Relaxed point defects in Zr2TiN2 (C2/m)

Each is one defect in a periodic cell, named by the atoms that it adds and removes. Nearby atoms may have rearranged, and its site needn't be the most stable one. Unless it was free, the lattice is the bulk crystal's, which may come from another functional.

One interstitial Ne atom (N32NeTi16Zr32), relaxed in r2SCAN with the lattice free:
81
Lattice="-10.2111 -0.0121 0.0204 2.5378 -9.3517 -5.6942 -2.56 -9.3685 5.7116" pbc="T T T"
N -6.131 -9.361 -5.164
Zr -1.057 -9.35 -5.102
N -8.256 -11.697 -4.186
Zr -3.048 -11.699 -4.181
Zr -8.148 -9.356 -4.17
N -3.147 -9.357 -4.214
N -8.253 -7.019 -4.204
Zr -3.052 -7.015 -4.194
Ti 0.027 -11.688 -3.408
Ti -5.061 -9.365 -3.428
Ti 0.048 -7.005 -3.438
Ti -2.591 -14.053 -2.259
Ti -7.7 -11.711 -2.235
Ti -2.595 -9.364 -2.241
Ti -7.7 -7.022 -2.226
Ti -2.783 -4.821 -2.152
N -4.519 -14.056 -1.46
Zr 0.484 -14.042 -1.485
Zr -4.608 -11.707 -1.49
N 0.6 -11.696 -1.462
N -4.513 -9.374 -1.455
Zr 0.49 -9.346 -1.487
Zr -4.624 -7.055 -1.461
N 0.592 -7.018 -1.459
N -4.584 -4.712 -1.416
Zr 0.573 -4.698 -1.417
Zr -1.507 -16.391 -0.564
Zr -6.623 -14.055 -0.562
Zr -1.5 -11.7 -0.613
Zr -6.605 -9.366 -0.566
Zr -1.508 -7.021 -0.562
N -6.644 -16.392 -0.482
N -1.527 -14.046 -0.507
N -6.638 -11.699 -0.506
N -1.519 -9.349 -0.512
N -6.64 -7.037 -0.479
Zr -6.61 -4.695 -0.548
N -1.535 -4.673 -0.525
N -6.624 -2.347 -0.478
Zr -1.5 -2.318 -0.469
N -3.586 -16.388 0.533
N -8.689 -14.054 0.526
Zr -3.601 -14.072 0.496
N -8.673 -9.364 0.527
N -3.582 -7.04 0.541
N -3.574 -2.344 0.535
Zr -8.72 -16.392 0.614
Zr -8.703 -11.706 0.596
N -3.566 -11.716 0.553
Zr -3.594 -9.368 0.591
Zr -8.708 -7.035 0.615
N -8.674 -4.702 0.555
Zr -3.602 -4.689 0.641
Zr -8.69 -2.346 0.61
Zr -5.674 -11.691 1.446
Zr -10.708 -14.051 1.52
N -5.691 -14.041 1.51
N -10.729 -11.689 1.465
N -5.693 -9.371 1.487
Zr -10.688 -9.346 1.51
N -10.799 -7.027 1.503
Zr -5.591 -7.043 1.515
Zr -10.704 -4.694 1.538
N -5.702 -4.692 1.49
Ti -2.319 -11.568 2.18
Ti -7.659 -14.047 2.267
Ti -7.613 -9.379 2.275
Ti -2.506 -7.025 2.27
Ti -7.613 -4.69 2.283
Ne -3.827 -12.885 2.867
Ti -10.214 -11.723 3.493
Ti -5.149 -9.384 3.466
Ti -10.252 -7.037 3.477
Zr -7.165 -11.718 4.24
N -1.971 -11.717 4.23
Zr -2.05 -9.374 4.222
Zr -7.165 -7.045 4.219
N -1.954 -7.032 4.242
N -7.059 -9.383 4.252
Zr -9.153 -9.377 5.146
N -4.076 -9.37 5.207
